Relaxed structures: W(110) on Ta2C(01−12) (anti-CdI2 structure)

The metal film is strained to fit the substrate, and the learned potential PET-MAD placed it. DFT then relaxed the substrate's upper half and the film's two nearest planes, with the rest of the film rigid.

The substrate's slab alone (20 C and 40 Ta atoms), relaxed in r2SCAN+rVV10:
60
Lattice="3.1028 7.2948 0 -9.3085 7.2948 0 0 0 27.5403" pbc="T T F"
Ta -4.653 5.422 5.5
Ta -1.55 5.422 5.5
Ta 1.553 5.422 5.5
Ta -4.653 12.717 5.5
C -3.102 3.929 5.597
C 0.001 3.929 5.597
C -6.204 11.224 5.597
C -3.102 11.224 5.597
Ta -1.55 2.494 6.101
Ta -7.756 9.789 6.101
Ta -4.653 9.789 6.101
Ta -1.55 9.789 6.101
Ta 0.001 0.162 7.158
Ta -6.205 7.457 7.158
Ta -3.102 7.457 7.158
Ta 0.001 7.457 7.158
C -4.653 5.945 7.527
C -1.551 5.945 7.527
C 1.552 5.945 7.527
C -4.653 13.24 7.527
Ta -3.102 4.449 7.847
Ta 0.001 4.449 7.847
Ta -6.205 11.744 7.847
Ta -3.102 11.744 7.847
Ta -1.551 2.131 8.99
Ta -7.757 9.426 8.99
Ta -4.654 9.426 8.99
Ta -1.551 9.426 8.99
C 0 0.624 9.308
C -6.206 7.919 9.308
C -3.103 7.919 9.308
C 0 7.919 9.308
Ta -7.757 6.418 9.62
Ta -4.655 6.418 9.62
Ta -1.552 6.418 9.62
Ta 1.551 6.418 9.62
Ta -3.109 4.101 10.767
Ta -0.006 4.101 10.767
Ta -6.212 11.395 10.767
Ta -3.109 11.395 10.767
C -1.555 2.603 11.086
C -7.76 9.898 11.086
C -4.657 9.898 11.086
C -1.555 9.898 11.086
Ta 0 1.09 11.457
Ta -6.205 8.385 11.457
Ta -3.103 8.385 11.457
Ta 0 8.385 11.457
Ta -4.659 6.054 12.513
Ta -1.556 6.054 12.513
Ta 1.546 6.054 12.513
Ta -4.659 13.349 12.513
C -3.107 4.619 13.014
C -0.004 4.619 13.014
C -6.21 11.914 13.014
C -3.107 11.914 13.014
Ta -1.555 3.127 13.111
Ta -7.761 10.422 13.111
Ta -4.658 10.422 13.111
Ta -1.555 10.422 13.111

The strained film alone (52 W atoms), relaxed in r2SCAN+rVV10:
52
Lattice="3.1028 7.2948 0 -9.3085 7.2948 0 0 0 27.5403" pbc="T T F"
W 0.962 2.323 15.445
W -1.425 3.446 15.445
W -3.812 4.568 15.445
W 1.201 5.129 15.445
W -6.198 5.69 15.445
W -1.186 6.251 15.445
W -8.585 6.812 15.445
W -3.573 7.374 15.445
W 1.439 7.935 15.445
W -5.96 8.496 15.445
W -0.947 9.057 15.445
W -3.334 10.179 15.445
W -5.721 11.302 15.445
W -0.355 1.483 17.616
W -2.742 2.606 17.616
W -0.116 4.289 17.616
W -2.503 5.411 17.616
W 2.509 5.972 17.616
W -4.89 6.534 17.616
W 0.122 7.095 17.616
W -7.277 7.656 17.616
W -2.264 8.217 17.616
W -4.651 9.339 17.616
W -7.038 10.462 17.616
W -2.026 11.023 17.616
W -4.412 12.145 17.616
W 0.954 2.324 19.86
W -1.432 3.446 19.86
W -3.819 4.569 19.86
W 1.193 5.13 19.86
W -6.206 5.691 19.86
W -1.194 6.252 19.86
W -8.593 6.813 19.86
W -3.58 7.374 19.86
W 1.432 7.935 19.86
W -5.967 8.497 19.86
W -0.955 9.058 19.86
W -3.342 10.18 19.86
W -5.729 11.302 19.86
W -0.358 1.482 22.095
W -2.745 2.605 22.095
W -0.12 4.288 22.095
W -2.506 5.41 22.095
W 2.506 5.971 22.095
W -4.893 6.533 22.095
W 0.119 7.094 22.095
W -7.28 7.655 22.095
W -2.268 8.216 22.095
W -4.654 9.338 22.095
W -7.041 10.461 22.095
W -2.029 11.022 22.095
W -4.416 12.144 22.095
